Relaxed point defects in CdAlAsSe (R3m)

Each is one defect in a periodic cell, named by the atoms that it adds and removes. Nearby atoms may have rearranged, and its site needn't be the most stable one. Unless it was free, the lattice is the bulk crystal's, which may come from another functional.

Cu in place of one Cd atom (Al12As12Cd11CuSe12, charge +3), loosely relaxed in r2SCAN+rVV10:
48
Lattice="-8.2086 2.3696 -6.8859 -2.0521 -8.2936 -6.8859 -10.2607 1.1848 6.8859" pbc="T T T"
As -9.994 -5.769 -11.378
Al -10.23 -3.417 -10.45
Se -10.315 -3.581 -8.064
Se -4.014 -7.109 -8.026
Se -6.157 -3.559 -8.01
Se -14.578 -3.543 -8.037
Se -8.168 0.075 -8.027
Cd -8.237 -4.757 -6.954
Cd -12.467 -4.687 -6.954
Cd -10.257 -1.196 -6.966
Cd -4.122 -4.742 -6.871
Cd -6.174 -1.206 -6.87
Cd -16.475 -4.871 -6.76
Se -19.084 -3.91 -6.59
As -10.214 -1.199 -4.373
As -12.304 2.418 -4.377
As -12.289 -4.694 -4.332
As -8.15 -4.704 -4.334
As -4.1 -4.717 -4.285
As -14.309 -1.153 -4.307
As -6.137 -1.193 -4.285
As -16.297 -4.715 -4.156
As -18.387 -1.094 -4.156
Al -10.214 -5.897 -4.082
Al -10.374 1.121 -3.678
Al -14.251 -5.964 -3.563
Al -6.134 -5.921 -3.571
Al -8.194 -2.351 -3.568
Al -12.266 -2.331 -3.582
Al -4.065 -2.346 -3.609
Al -6.023 1.143 -3.565
Al -14.311 1.205 -3.582
Al -16.335 -2.323 -3.537
Se -10.13 1.263 -1.3
Se -12.321 -2.36 -1.164
Se -4.093 -2.361 -1.199
Se -14.37 1.174 -1.164
Se -6.21 1.151 -1.179
Se -8.31 -2.562 -1.149
Cu -0.515 -0.301 -0.1
Cd -8.243 -0.16 -0.072
Cd -4.108 0.015 -0.084
Cd -12.216 0.061 -0.095
Cd -6.124 -3.533 -0.011
Cd -10.411 -3.543 0.126
As -12.279 0.019 2.515
As -8.158 -0.001 2.551
Al -10.238 -1.069 3.32

Cu in place of one Cd atom (Al12As12Cd11CuSe12, charge +2, atomic moments summing to 0.7 μB), loosely relaxed in r2SCAN+rVV10:
48
Lattice="-8.2086 2.3696 -6.8859 -2.0521 -8.2936 -6.8859 -10.2607 1.1848 6.8859" pbc="T T T"
As -10.024 -5.787 -11.383
Al -10.197 -3.436 -10.446
Se -10.315 -3.62 -8.055
Se -4.065 -7.088 -8.001
Se -14.565 -3.561 -8.036
Se -6.146 -3.55 -8.005
Se -8.174 0.027 -8.003
Cd -10.264 -1.235 -6.968
Cd -12.465 -4.727 -6.949
Cd -8.216 -4.744 -6.928
Cd -4.101 -4.707 -6.847
Cd -6.135 -1.199 -6.849
Cd -16.49 -4.872 -6.746
Se -19.089 -3.913 -6.685
As -10.211 -1.195 -4.377
As -12.298 2.417 -4.377
As -12.294 -4.699 -4.319
As -8.145 -4.702 -4.315
As -4.08 -4.719 -4.268
As -14.319 -1.159 -4.31
As -6.128 -1.174 -4.27
As -16.295 -4.713 -4.173
As -18.386 -1.092 -4.172
Al -10.212 -5.896 -4.067
Al -10.29 1.168 -3.766
Al -6.12 -5.924 -3.563
Al -12.263 -2.318 -3.593
Al -8.19 -2.339 -3.563
Al -4.068 -2.347 -3.585
Al -14.297 1.202 -3.592
Al -6.023 1.18 -3.563
Al -14.273 -5.955 -3.537
Al -16.341 -2.325 -3.524
Se -10.148 1.251 -1.345
Se -8.315 -2.542 -1.15
Se -12.311 -2.356 -1.177
Se -4.097 -2.363 -1.176
Se -14.358 1.177 -1.177
Se -6.243 1.171 -1.171
Cu -0.52 -0.298 -0.205
Cd -8.276 -0.14 -0.065
Cd -4.152 0.026 -0.081
Cd -12.21 0.062 -0.092
Cd -6.147 -3.548 -0.012
Cd -10.413 -3.556 0.141
As -12.277 0.022 2.53
As -8.165 -0.004 2.565
Al -10.242 -1.089 3.346

Cu in place of one Cd atom (Al23As23Cd22CuSe23, charge -1), relaxed in r2SCAN+rVV10:
92
Lattice="0 2.3696 13.7717 12.3129 -2.3696 6.8859 10.2607 10.6633 0" pbc="T T T"
As 10.261 10.661 2.356
As 4.097 -0.002 2.59
As 6.156 3.553 2.6
As 8.21 7.112 2.583
As 12.305 7.115 2.583
Al 4.095 2.363 3.313
Al 8.204 2.362 3.322
Al 6.163 5.927 3.311
Al 10.256 5.929 3.309
Al 12.249 9.511 3.255
Se 4.102 2.371 5.734
Se 8.231 2.353 5.737
Se 12.316 2.363 5.731
Se 6.157 5.92 5.732
Se 10.261 5.939 5.732
Se 14.361 5.928 5.725
Se 8.227 9.492 5.686
Se 12.302 9.493 5.691
Se 16.439 9.47 5.734
Se 10.422 -1.282 5.782
Cd 10.279 1.091 6.87
Cd 14.351 1.094 6.873
Cd 2.038 1.181 6.903
Cd 6.159 1.183 6.894
Cd 4.099 4.739 6.915
Cd 8.217 4.729 6.892
Cd 12.309 4.73 6.888
Cd 16.417 4.732 6.887
Cd 10.262 8.321 6.898
Cd 14.352 8.312 6.872
Cd 18.553 8.321 6.866
As 2.042 1.185 9.496
As 6.15 1.183 9.489
As 10.264 1.172 9.47
As 14.36 1.176 9.473
As 4.095 4.727 9.511
As 8.209 4.736 9.488
As 12.308 4.737 9.486
As 16.413 4.735 9.484
As 10.257 8.303 9.497
As 14.362 8.292 9.471
As 18.477 8.293 9.467
Al 12.31 -0.075 10.142
Al 20.578 7.14 10.135
Al 8.21 -0.007 10.194
Al 6.154 3.55 10.218
Al 10.257 3.532 10.199
Al 14.359 3.538 10.198
Al 8.205 7.107 10.205
Al 12.306 7.108 10.203
Al 16.423 7.112 10.185
Al 14.351 10.661 10.208
Al 2.038 3.543 10.276
Al 10.255 10.668 10.274
Se 8.219 -0.003 12.614
Se 12.315 -0.017 12.576
Se 6.147 3.547 12.633
Se 10.264 3.547 12.618
Se 14.36 3.555 12.618
Se 8.211 7.132 12.618
Se 12.308 7.137 12.617
Se 16.422 7.109 12.606
Se 14.362 10.665 12.619
Se 1.9 3.461 12.671
Se 10.258 10.853 12.668
Cd 12.316 2.335 13.785
Cd 4.026 2.4 13.761
Cd 8.209 2.362 13.797
Cd 6.157 5.933 13.775
Cd 10.262 5.925 13.774
Cd 14.359 5.936 13.774
Cd 18.498 5.94 13.758
Cd 8.277 9.536 13.754
Cd 12.239 9.54 13.755
Cd 16.415 9.485 13.775
Cd 20.54 9.472 13.786
As 8.215 2.359 16.393
As 12.311 2.355 16.379
As 10.259 5.921 16.371
As 14.362 5.923 16.368
As 18.467 5.922 16.357
As 16.415 9.476 16.37
As 20.525 9.478 16.38
Al 6.143 1.187 17.09
Al 12.308 4.726 17.091
Al 16.414 4.733 17.09
Al 14.349 8.299 17.078
Al 18.47 8.292 17.092
Al 10.264 1.173 17.159
Se 16.397 4.725 19.503
Se 18.469 8.289 19.503
Cu 12.318 0.004 20.632

Bi in place of one Se atom (Al12As12BiCd12Se11, charge +1, atomic moments summing to 1.4 μB), loosely relaxed in r2SCAN+rVV10:
48
Lattice="-8.2086 2.3696 -6.8859 -2.0521 -8.2936 -6.8859 -10.2607 1.1848 6.8859" pbc="T T T"
As -10.27 -5.919 -11.022
Al -10.276 -3.529 -10.381
Se -14.38 -3.53 -8.072
Se -6.126 -3.527 -8.058
Se -4.122 -7.056 -8.03
Se -10.26 -3.502 -7.984
Se -8.156 0.117 -8.013
Cd -8.178 -4.75 -6.982
Cd -12.321 -4.708 -6.894
Cd -6.181 -1.194 -6.855
Cd -10.221 -1.119 -6.872
Cd -16.185 -4.889 -6.763
Cd -4.113 -4.695 -6.844
Cd -8.442 2.358 -6.666
As -8.161 -4.751 -4.408
As -12.297 -4.758 -4.293
As -4.101 -4.737 -4.267
As -14.338 -1.201 -4.301
As -10.251 -1.17 -4.287
As -6.168 -1.211 -4.274
As -12.297 2.354 -4.285
As -16.421 -4.738 -4.224
As -18.478 -1.151 -4.135
Al -10.184 -6.024 -3.878
Al -14.342 -5.938 -3.558
Al -6.149 -5.939 -3.61
Al -12.278 -2.374 -3.586
Al -8.226 -2.407 -3.613
Al -4.109 -2.371 -3.551
Al -16.388 -2.343 -3.569
Al -6.153 1.147 -3.551
Al -14.347 1.172 -3.609
Al -10.273 1.175 -3.501
Bi -10.295 -5.892 -1.199
Se -8.26 -2.521 -1.202
Se -12.334 -2.342 -1.168
Se -6.152 1.142 -1.154
Se -14.405 1.176 -1.189
Se -4.093 -2.364 -1.144
Se -10.273 1.19 -1.101
Cd -8.218 -0.132 -0.124
Cd -6.151 -3.538 0.006
Cd -12.338 0.017 0.023
Cd -4.105 -0.008 0.022
Cd -10.365 -3.382 0.217
As -8.2 -0.106 2.458
As -12.327 0 2.607
Al -10.259 -1.136 3.342

Bi in place of one Se atom (Al12As12BiCd12Se11, charge +3), relaxed in r2SCAN+rVV10:
48
Lattice="-8.2086 2.3696 -6.8859 -2.0521 -8.2936 -6.8859 -10.2607 1.1848 6.8859" pbc="T T T"
As -10.244 -5.862 -11.02
Al -10.273 -3.465 -10.398
Se -14.748 -3.525 -8.079
Se -6.295 -3.508 -8.058
Se -4.15 -7.006 -7.999
Se -10.311 -3.327 -7.978
Cd -8.345 -4.731 -6.959
Cd -12.477 -4.495 -7.031
Cd -4.223 -4.591 -6.876
Cd -6.191 -1.196 -6.811
Cd -10.109 -0.94 -6.818
Cd -2.12 -7.848 -6.669
Cd -15.819 -5.489 -6.538
As -12.469 -4.627 -4.406
As -18.498 -1.173 -4.364
As -8.227 -4.693 -4.312
As -4.145 -4.729 -4.283
As -14.391 -1.199 -4.33
As -12.294 2.371 -4.285
Al -10.379 -5.766 -4.16
As -16.448 -4.749 -4.181
As -6.183 -1.203 -4.225
As -10.245 -1.118 -4.248
Al -6.181 -5.943 -3.607
Al -16.457 -2.321 -3.591
Al -12.316 -2.291 -3.578
Al -14.266 1.128 -3.571
Al -14.368 -5.936 -3.502
Al -4.115 -2.379 -3.547
Al -8.247 -2.333 -3.488
Al -6.176 1.147 -3.518
Al -10.26 1.225 -3.51
Bi -9.829 -6.905 -1.494
Se -12.268 -2.542 -1.176
Se -14.19 0.748 -1.163
Se -8.387 -2.533 -1.069
Se -4.059 -2.394 -1.135
Se -6.157 1.154 -1.083
Se -10.258 1.326 -1.084
Se -18.226 1.589 -1.148
Cd -8.256 -0.083 -0.166
Cd -10.429 -4.11 -0.118
Cd -6.165 -3.512 -0.02
Cd -4.088 -0.037 0.019
Cd -12.033 -0.265 0.068
As -12.324 0.006 2.626
As -8.165 0.029 2.627
Al -10.269 -1.165 3.297

Bi in place of one Se atom (Al23As23BiCd23Se22, charge -1), relaxed in r2SCAN+rVV10:
92
Lattice="0 2.3696 13.7717 12.3129 -2.3696 6.8859 10.2607 10.6633 0" pbc="T T T"
As 4.099 -0.003 2.581
As 6.149 3.562 2.592
As 8.178 7.093 2.663
As 12.34 7.088 2.662
As 10.256 10.698 2.665
Al 4.101 2.366 3.289
Al 8.201 2.375 3.3
Al 10.255 5.914 3.301
Al 12.306 9.474 3.318
Al 6.149 5.918 3.365
Se 10.234 -1.107 5.721
Se 4.127 2.378 5.693
Se 8.19 2.405 5.711
Se 12.309 2.386 5.727
Se 10.254 5.889 5.712
Se 8.211 9.487 5.735
Se 12.319 9.482 5.733
Se 16.423 9.475 5.724
Se 6.134 5.925 5.774
Se 14.363 5.917 5.774
Cd 2.082 1.205 6.851
Cd 6.161 1.183 6.872
Cd 10.239 1.231 6.891
Cd 14.366 1.218 6.895
Cd 4.099 4.717 6.916
Cd 12.298 4.741 6.911
Cd 16.408 4.737 6.934
Cd 8.203 4.753 6.91
Cd 10.261 8.254 6.852
Cd 14.373 8.302 6.899
Cd 18.504 8.282 6.872
Cd 12.308 -2.275 6.952
As 2.074 1.199 9.433
As 10.258 8.263 9.429
As 6.154 1.186 9.457
As 10.264 1.193 9.483
As 14.357 1.191 9.486
As 4.102 4.739 9.499
As 8.204 4.735 9.492
As 12.309 4.732 9.495
As 16.418 4.736 9.521
As 14.365 8.291 9.488
As 18.466 8.295 9.469
Al 10.254 10.661 10.081
Al 8.202 0.003 10.173
Al 12.307 0.011 10.238
Al 2.046 3.55 10.206
Al 6.152 3.546 10.2
Al 10.252 3.554 10.212
Al 14.359 3.552 10.212
Al 8.208 7.107 10.204
Al 12.305 7.107 10.201
Al 16.417 7.114 10.209
Al 20.515 7.108 10.206
Al 14.362 10.665 10.192
Se 8.219 0.03 12.578
Se 12.318 0.04 12.644
Se 6.134 3.521 12.61
Se 14.376 3.529 12.622
Se 2.072 3.619 12.61
Se 10.258 3.578 12.622
Se 8.162 7.063 12.606
Se 12.372 7.053 12.605
Se 16.434 7.111 12.623
Se 14.447 10.644 12.597
Bi 10.276 10.658 12.687
Cd 20.501 9.501 13.748
Cd 4.06 2.337 13.756
Cd 8.209 2.383 13.774
Cd 12.301 2.403 13.802
Cd 6.135 5.886 13.774
Cd 14.396 5.897 13.79
Cd 18.481 5.936 13.801
Cd 10.264 5.981 13.751
Cd 8.129 9.435 13.839
Cd 12.42 9.432 13.838
Cd 16.47 9.48 13.789
As 10.259 5.918 16.345
As 20.493 9.496 16.323
As 8.197 2.376 16.361
As 12.307 2.376 16.387
As 14.373 5.925 16.385
As 18.47 5.931 16.385
As 16.41 9.475 16.378
Al 6.146 1.184 17.082
Al 10.246 1.185 17.088
Al 12.307 4.745 17.087
Al 16.42 4.738 17.098
Al 14.367 8.288 17.135
Al 18.465 8.302 17.098
Se 16.426 4.759 19.508
Se 18.407 8.292 19.5

Bi in place of one Se atom (Al23As23BiCd23Se22, atomic moments summing to 0.7 μB), relaxed in r2SCAN+rVV10:
92
Lattice="0 2.3696 13.7717 12.3129 -2.3696 6.8859 10.2607 10.6633 0" pbc="T T T"
As 4.104 -0.003 2.578
As 6.156 3.564 2.584
As 8.199 7.103 2.731
As 12.337 7.081 2.672
As 10.254 10.692 2.665
Al 4.101 2.368 3.279
Al 8.196 2.372 3.312
Al 10.273 5.892 3.342
Al 12.314 9.476 3.307
Al 6.136 5.907 3.375
Se 10.176 -1.068 5.701
Se 4.134 2.379 5.684
Se 8.177 2.408 5.723
Se 12.335 2.362 5.721
Se 10.278 5.859 5.743
Se 12.318 9.474 5.718
Se 16.403 9.479 5.721
Se 6.132 5.925 5.78
Se 14.408 5.905 5.765
Se 8.2 9.494 5.757
Cd 2.078 1.209 6.81
Cd 10.263 8.247 6.826
Cd 6.15 1.181 6.886
Cd 14.382 1.156 6.875
Cd 10.243 1.271 6.896
Cd 4.094 4.706 6.924
Cd 12.352 4.712 6.904
Cd 16.466 4.731 6.913
Cd 8.194 4.753 6.925
Cd 14.365 8.289 6.893
Cd 18.466 8.309 6.887
Cd 12.158 -2.238 6.973
As 2.084 1.203 9.4
As 10.264 8.259 9.411
As 6.139 1.186 9.474
As 10.253 1.192 9.483
As 14.359 1.183 9.467
As 4.09 4.734 9.509
As 8.197 4.739 9.509
As 12.313 4.721 9.486
As 16.427 4.735 9.502
As 14.364 8.285 9.482
As 18.463 8.294 9.477
Al 10.265 10.665 9.985
Al 8.19 0.006 10.177
Al 12.305 0.021 10.224
Al 2.031 3.545 10.202
Al 6.141 3.548 10.206
Al 14.366 3.545 10.193
Al 10.25 3.553 10.206
Al 8.208 7.118 10.181
Al 12.311 7.094 10.179
Al 16.413 7.107 10.205
Al 20.51 7.131 10.238
Al 14.349 10.651 10.193
Se 8.152 0.03 12.582
Se 12.302 0.04 12.629
Se 2 3.527 12.617
Se 14.387 3.511 12.604
Se 6.122 3.553 12.616
Se 10.241 3.554 12.616
Se 12.373 6.972 12.588
Se 8.229 7.132 12.602
Se 16.424 7.122 12.617
Se 14.309 10.631 12.613
Bi 10.297 10.677 12.636
Cd 20.466 9.531 13.719
Cd 4.069 2.349 13.758
Cd 8.184 2.384 13.773
Cd 12.306 2.407 13.785
Cd 6.184 5.926 13.766
Cd 10.268 5.925 13.774
Cd 14.429 5.86 13.793
Cd 18.458 5.937 13.799
Cd 16.388 9.493 13.781
Cd 12.36 9.265 13.869
Cd 8.084 9.411 13.951
As 20.493 9.501 16.301
As 8.192 2.378 16.357
As 12.304 2.372 16.369
As 10.257 5.911 16.362
As 14.37 5.917 16.382
As 18.461 5.923 16.382
As 16.415 9.473 16.374
Al 6.148 1.182 17.08
Al 10.243 1.193 17.064
Al 12.309 4.733 17.085
Al 16.413 4.731 17.102
Al 14.382 8.276 17.129
Al 18.476 8.294 17.065
Se 16.432 4.739 19.511
Se 18.498 8.309 19.488

Bi in place of one Se atom (Al23As23BiCd23Se22, charge +2, atomic moments summing to 0.7 μB), relaxed in r2SCAN+rVV10:
92
Lattice="0 2.3696 13.7717 12.3129 -2.3696 6.8859 10.2607 10.6633 0" pbc="T T T"
Cd 7.551 7.245 0.437
As 4.132 0.011 2.571
As 6.199 3.574 2.607
As 12.327 7.101 2.662
As 10.258 10.64 2.697
As 8.175 7.091 2.857
Al 4.116 2.374 3.283
Al 8.23 2.356 3.328
Al 10.283 5.861 3.306
Al 12.361 9.486 3.313
Al 6.108 5.89 3.453
Se 10.273 -1.296 5.696
Se 8.259 2.347 5.74
Se 12.364 2.304 5.713
Se 4.115 2.405 5.695
Se 10.263 5.82 5.699
Se 14.319 5.927 5.735
Se 12.356 9.501 5.707
Se 16.398 9.545 5.718
Se 6.107 5.887 5.841
Cd 10.292 8.228 6.686
Cd 2.068 1.208 6.846
Cd 10.302 1.116 6.864
Cd 14.423 1.097 6.854
Cd 6.15 1.252 6.893
Cd 4.019 4.721 6.948
Cd 8.201 4.714 6.922
Cd 12.309 4.662 6.894
Cd 16.302 4.71 6.921
Cd 14.39 8.301 6.879
Cd 18.403 8.369 6.912
Cd 12.28 -2.215 7.056
As 10.309 8.21 9.262
As 2.049 1.168 9.446
As 14.378 1.174 9.447
As 6.148 1.215 9.485
As 10.264 1.183 9.46
As 4.078 4.718 9.529
As 12.327 4.72 9.475
As 16.429 4.73 9.509
As 8.215 4.758 9.515
As 14.391 8.295 9.462
As 18.463 8.307 9.491
Al 10.231 10.578 9.882
Al 12.345 7.099 10.123
Al 8.249 7.158 10.087
Al 8.197 0.023 10.182
Al 12.318 0.026 10.201
Al 2.015 3.525 10.185
Al 14.368 3.537 10.19
Al 6.155 3.578 10.215
Al 10.268 3.555 10.184
Al 16.417 7.107 10.205
Al 14.365 10.656 10.168
Al 20.48 7.134 10.275
Se 8.493 7.556 12.537
Se 12.321 0.041 12.603
Se 8.16 0.07 12.59
Se 2.023 3.418 12.609
Se 10.242 3.609 12.598
Se 14.345 3.565 12.601
Se 6.234 3.73 12.632
Se 12.354 7.14 12.552
Se 16.424 7.137 12.612
Bi 9.958 10.147 12.578
Se 14.349 10.738 12.592
Se 20.506 7.147 12.662
Cd 20.487 9.561 13.698
Cd 8.215 2.414 13.794
Cd 12.283 2.411 13.764
Cd 4.221 2.458 13.764
Cd 14.399 5.918 13.769
Cd 18.454 5.929 13.774
Cd 10.318 5.96 13.755
Cd 6.301 6.118 13.792
Cd 16.405 9.508 13.759
Cd 12.52 9.411 13.89
As 12.312 2.363 16.349
As 10.274 5.894 16.334
As 20.488 9.478 16.286
As 8.221 2.363 16.378
As 14.372 5.914 16.36
As 18.462 5.911 16.361
As 16.402 9.487 16.35
Al 10.275 1.167 17.039
Al 18.452 8.28 17.009
Al 6.166 1.187 17.082
Al 12.326 4.722 17.076
Al 16.413 4.724 17.084
Al 14.389 8.266 17.101
Se 18.291 8.387 19.439
Se 16.471 4.732 19.503

Tl in place of one Cd atom (Al12As12Cd11Se12Tl, charge +1), loosely relaxed in r2SCAN+rVV10:
48
Lattice="-8.2086 2.3696 -6.8859 -2.0521 -8.2936 -6.8859 -10.2607 1.1848 6.8859" pbc="T T T"
Tl -10.279 -5.915 -13.711
As -10.259 -5.909 -11.097
Al -10.262 -3.474 -10.441
Se -4.124 -7.072 -8.037
Se -14.367 -3.537 -8.032
Se -10.258 -3.548 -8.037
Se -6.161 -3.541 -8.031
Se -8.198 -0.001 -8.031
Cd -16.397 -4.748 -6.863
Cd -12.325 -4.721 -6.875
Cd -8.21 -4.722 -6.854
Cd -14.362 -1.176 -6.87
Cd -10.289 -1.187 -6.867
As -16.405 -4.718 -4.276
As -12.311 -4.721 -4.286
As -8.216 -4.727 -4.268
As -4.117 -4.719 -4.282
As -18.464 -1.158 -4.28
As -14.366 -1.171 -4.283
As -10.261 -1.18 -4.286
As -6.162 -1.18 -4.282
As -12.325 2.391 -4.288
Al -14.344 -5.915 -3.591
Al -10.269 -5.912 -3.577
Al -6.161 -5.907 -3.555
Al -12.315 -2.352 -3.565
Al -8.211 -2.358 -3.552
Al -16.408 -2.345 -3.557
Al -4.101 -2.349 -3.564
Al -14.366 1.197 -3.568
Al -10.312 1.173 -3.558
Al -6.099 1.169 -3.554
Se -12.306 -2.351 -1.153
Se -4.098 -2.354 -1.154
Se -14.36 1.201 -1.156
Se -10.245 1.208 -1.156
Se -6.16 1.212 -1.151
Se -10.254 -5.907 -1.136
Se -8.199 -2.357 -1.144
Cd -14.359 -3.498 0.021
Cd -10.263 -3.51 0.02
Cd -16.382 0.004 0.022
Cd -12.305 0.021 0
Cd -8.208 0.006 0.012
Cd -4.137 -0.007 0.016
As -12.314 0.013 2.594
As -8.206 0.019 2.601
Al -10.254 -1.147 3.3

Tl in place of one Cd atom (Al12As12Cd11Se12Tl, charge -1), relaxed in r2SCAN+rVV10:
48
Lattice="-8.2086 2.3696 -6.8859 -2.0521 -8.2936 -6.8859 -10.2607 1.1848 6.8859" pbc="T T T"
As -10.291 -6.045 -10.931
Al -10.255 -3.631 -10.354
Se -4.351 -7.127 -8.163
Se -14.291 -3.611 -8.059
Se -6.158 -3.406 -8.068
Se -10.197 -3.415 -7.955
Se -8.227 0.48 -7.97
Cd -8.132 -4.731 -6.964
Cd -16.358 -4.828 -6.923
Cd -4.209 -4.764 -6.933
Cd -12.214 -4.722 -6.878
Cd -14.366 -1.257 -6.895
Cd -10.095 -0.976 -6.864
Cd -6.359 -0.997 -6.91
As -8.169 -4.752 -4.382
As -12.326 -4.799 -4.293
As -4.092 -4.8 -4.306
As -16.482 -4.741 -4.343
As -18.498 -1.164 -4.252
As -14.369 -1.224 -4.31
As -10.269 -1.219 -4.273
As -6.159 -1.209 -4.313
As -12.302 2.313 -4.243
Al -10.206 -5.944 -3.65
Al -6.15 -5.953 -3.587
Al -14.44 -5.945 -3.633
Al -16.438 -2.371 -3.59
Al -12.315 -2.425 -3.596
Al -8.197 -2.4 -3.594
Al -4.121 -2.422 -3.585
Al -14.372 1.151 -3.568
Al -6.165 1.134 -3.5
Al -10.27 1.115 -3.445
Se -9.968 -5.864 -1.314
Se -12.306 -2.461 -1.183
Se -4.097 -2.462 -1.168
Se -8.141 -2.34 -1.18
Se -14.388 1.097 -1.159
Se -6.127 1.145 -1.082
Se -10.357 1.147 -1.042
Cd -10.169 -3.528 0.008
Cd -12.394 -0.138 0.034
Cd -8.24 0.012 0.005
Cd -4.134 -0.142 0.066
Tl -12.28 -5.876 0.345
As -12.346 -0.042 2.6
As -8.216 -0.044 2.587
Al -10.277 -1.155 3.434

Tl in place of one Cd atom (Al23As23Cd22Se23Tl, atomic moments summing to 0.6 μB), relaxed in r2SCAN+rVV10:
92
Lattice="0 2.3696 13.7717 12.3129 -2.3696 6.8859 10.2607 10.6633 0" pbc="T T T"
Tl 10.327 10.661 0.135
As 4.095 -0.008 2.604
As 6.15 3.548 2.601
As 8.208 7.109 2.607
As 12.309 7.106 2.606
As 10.25 10.656 2.928
Al 4.098 2.36 3.316
Al 8.201 2.366 3.32
Al 6.153 5.916 3.312
Al 10.255 5.914 3.318
Al 12.342 9.449 3.393
Se 10.22 -1.161 5.691
Se 4.107 2.36 5.724
Se 8.21 2.374 5.734
Se 12.307 2.371 5.741
Se 6.174 5.927 5.719
Se 10.266 5.91 5.724
Se 14.365 5.921 5.734
Se 16.421 9.481 5.733
Se 8.174 9.454 5.804
Se 12.352 9.452 5.793
Cd 2.062 1.183 6.897
Cd 6.162 1.183 6.895
Cd 10.26 1.176 6.899
Cd 14.36 1.197 6.903
Cd 4.121 4.741 6.858
Cd 8.213 4.74 6.901
Cd 12.316 4.739 6.902
Cd 16.42 4.746 6.9
Cd 10.267 8.269 6.886
Cd 14.408 8.272 6.934
Cd 18.478 8.303 6.907
As 4.12 4.751 9.443
As 2.05 1.182 9.486
As 6.154 1.179 9.487
As 10.259 1.178 9.493
As 14.357 1.175 9.494
As 8.206 4.735 9.488
As 12.312 4.733 9.488
As 16.417 4.735 9.49
As 10.262 8.268 9.471
As 14.369 8.287 9.517
As 18.465 8.289 9.5
Al 8.201 -0.004 10.213
Al 14.361 3.549 10.199
Al 2.071 3.565 10.152
Al 6.149 3.551 10.192
Al 10.255 3.552 10.198
Al 8.205 7.102 10.211
Al 12.309 7.098 10.211
Al 16.411 7.099 10.223
Al 10.255 10.638 10.168
Al 14.359 10.661 10.207
Al 12.304 0.036 10.28
Al 20.471 7.08 10.288
Se 2.167 3.619 12.541
Se 8.209 0.004 12.622
Se 6.165 3.555 12.605
Se 10.265 3.568 12.608
Se 14.372 3.551 12.608
Se 8.202 7.106 12.623
Se 12.32 7.094 12.625
Se 16.419 7.108 12.634
Se 10.261 10.569 12.561
Se 14.367 10.663 12.622
Se 12.315 0.043 12.682
Cd 4.128 2.365 13.785
Cd 8.216 2.383 13.77
Cd 12.311 2.421 13.805
Cd 6.155 5.916 13.782
Cd 10.255 5.933 13.784
Cd 14.367 5.912 13.789
Cd 18.431 5.894 13.83
Cd 8.197 9.48 13.788
Cd 12.323 9.469 13.784
Cd 16.42 9.48 13.79
Cd 20.517 9.482 13.787
As 8.193 2.375 16.356
As 12.309 2.375 16.387
As 10.257 5.919 16.374
As 14.359 5.919 16.38
As 18.46 5.919 16.41
As 16.413 9.475 16.38
As 20.517 9.476 16.376
Al 6.152 1.18 17.091
Al 10.241 1.187 17.066
Al 12.305 4.738 17.099
Al 16.407 4.732 17.103
Al 14.36 8.286 17.094
Al 18.464 8.293 17.098
Se 16.417 4.746 19.517
Se 18.469 8.308 19.512

P in place of one Se atom (Al23As23Cd23PSe22, charge -1), relaxed in r2SCAN+rVV10:
92
Lattice="0 2.3696 13.7717 12.3129 -2.3696 6.8859 10.2607 10.6633 0" pbc="T T T"
As 4.097 -0.003 2.589
As 6.148 3.557 2.599
As 8.204 7.107 2.565
As 10.258 10.667 2.566
Al 4.098 2.362 3.312
Al 8.205 2.374 3.308
Al 6.165 5.932 3.306
Al 10.256 5.936 3.298
Al 12.294 9.469 3.303
Se 10.28 -1.167 5.737
Se 4.104 2.366 5.726
Se 8.208 2.381 5.725
Se 12.31 2.386 5.728
Se 6.156 5.929 5.725
Se 10.259 5.936 5.718
Se 14.364 5.931 5.729
Se 8.219 9.484 5.722
Se 12.311 9.485 5.723
Se 16.424 9.476 5.729
Cd 2.053 1.183 6.915
Cd 6.161 1.184 6.893
Cd 10.262 1.186 6.894
Cd 14.355 1.181 6.893
Cd 4.112 4.736 6.895
Cd 16.422 4.746 6.893
Cd 8.215 4.751 6.893
Cd 12.305 4.756 6.894
Cd 10.265 8.298 6.911
Cd 14.362 8.303 6.897
Cd 18.498 8.281 6.872
As 2.042 1.181 9.498
As 6.155 1.181 9.484
As 10.264 1.186 9.488
As 14.361 1.187 9.488
As 4.105 4.736 9.488
As 8.207 4.74 9.485
As 12.309 4.738 9.486
As 16.413 4.738 9.488
As 10.259 8.301 9.495
As 14.361 8.295 9.489
As 18.469 8.293 9.474
Al 8.208 -0.005 10.198
Al 12.31 -0.018 10.198
Al 2.05 3.545 10.217
Al 6.155 3.55 10.203
Al 10.255 3.552 10.207
Al 14.359 3.553 10.205
Al 8.214 7.109 10.217
Al 12.299 7.109 10.216
Al 16.415 7.111 10.2
Al 20.529 7.1 10.188
Al 14.354 10.669 10.217
Al 10.256 10.66 10.322
Se 8.224 0.002 12.612
Se 12.318 0.001 12.615
Se 6.146 3.546 12.616
Se 2.034 3.568 12.623
Se 10.263 3.568 12.621
Se 14.367 3.551 12.62
Se 8.188 7.12 12.622
Se 12.337 7.121 12.621
Se 16.431 7.108 12.616
Se 14.375 10.641 12.623
P 10.268 10.664 12.612
Cd 8.362 9.564 13.717
Cd 12.174 9.567 13.719
Cd 10.26 12.864 13.717
Cd 4.073 2.353 13.759
Cd 8.208 2.374 13.777
Cd 12.309 2.367 13.788
Cd 6.157 5.924 13.776
Cd 14.367 5.932 13.779
Cd 18.487 5.929 13.786
Cd 10.263 5.965 13.757
Cd 16.424 9.483 13.783
Cd 20.53 9.476 13.8
As 12.313 9.476 16.338
As 8.204 2.372 16.37
As 12.307 2.367 16.38
As 10.259 5.925 16.358
As 14.369 5.926 16.374
As 18.472 5.928 16.378
As 16.414 9.475 16.375
As 20.528 9.474 16.383
Al 6.146 1.184 17.084
Al 10.249 1.174 17.102
Al 12.307 4.74 17.083
Al 16.418 4.737 17.09
Al 14.346 8.302 17.082
Al 18.471 8.303 17.105
Se 16.412 4.741 19.504
Se 18.473 8.274 19.511
